Relaxed structures from a DFT study of a free-standing (101) film of 3 cation layers cut from non-polar orthorhombic (Pbcn) HfO2; indexed on a 4.9 × 5.7 × 5.2 Å cell, bare

They can include metastable forms, forms that only their symmetry keeps from distorting, and reference structures, such as a clean host or a free molecule. Many lattices were held, and may come from another functional. Learned potentials proposed many of the starting structures, and made any amorphous part.

A film (6 Hf and 12 O atoms), relaxed in r2SCAN+rVV10:
18
Lattice="5.7082 0 0 0 7.1478 0 0 0 18.8" pbc="T T F"
O 1.18 0.355 7.017
Hf 1.919 5.664 7.588
O 3.71 6.431 7.579
Hf 1.189 2.196 7.833
O 2.844 3.644 7.888
O 0.289 4.099 7.912
O 5.091 1.794 8.809
O 2.194 1.421 9.307
Hf 4.025 0.132 9.401
Hf 4.406 3.706 9.4
O 2.193 5.993 9.492
O 5.09 5.618 9.991
O 0.289 3.313 10.89
O 2.843 3.769 10.911
Hf 1.188 5.217 10.967
O 3.709 0.983 11.221
Hf 1.918 1.75 11.211
O 1.18 7.057 11.783

A film (6 Hf and 12 O atoms), relaxed in r2SCAN+rVV10:
18
Lattice="5.7082 0 0 0 7.1478 0 0 0 19" pbc="T T F"
O 1.538 2.822 6.995
O 1.863 6.35 7.332
Hf 1.194 1.022 7.735
Hf 2.072 4.441 8.05
O 5.003 0.678 8.091
O 3.843 3.828 8.574
O 2.157 1.422 9.445
O 0.877 4.044 9.604
Hf 4.055 0.474 9.751
O 2.888 5.859 9.937
Hf 4.436 4.205 10.425
O 5.307 6.171 10.513
O 4.971 2.024 10.648
Hf 1.257 2.348 11.172
Hf 1.393 5.611 11.275
O 2.756 3.763 11.517
O 1.617 0.449 11.868
O 0.232 4.046 12.005

A film (6 Hf and 12 O atoms), relaxed in r2SCAN+rVV10:
18
Lattice="5.7082 0 0 0 7.1478 0 0 0 18.7" pbc="T T F"
O 0.71 6.836 7.006
O 3.567 4.187 7.607
Hf 1.218 1.445 7.707
O 3.085 0.16 7.805
Hf 2.042 5.501 7.777
O 0.831 3.699 7.945
O 5.14 1.662 8.641
Hf 4.736 3.714 9.055
O 1.868 1.313 9.496
O 2.403 5.738 9.703
Hf 3.904 0.452 9.802
O 5.164 5.691 9.803
O 3.622 2.616 10.495
Hf 1.049 5.987 11.087
O 0.044 0.69 11.254
Hf 1.694 2.044 11.288
O 1.037 3.984 11.566
O 2.62 0.248 11.694
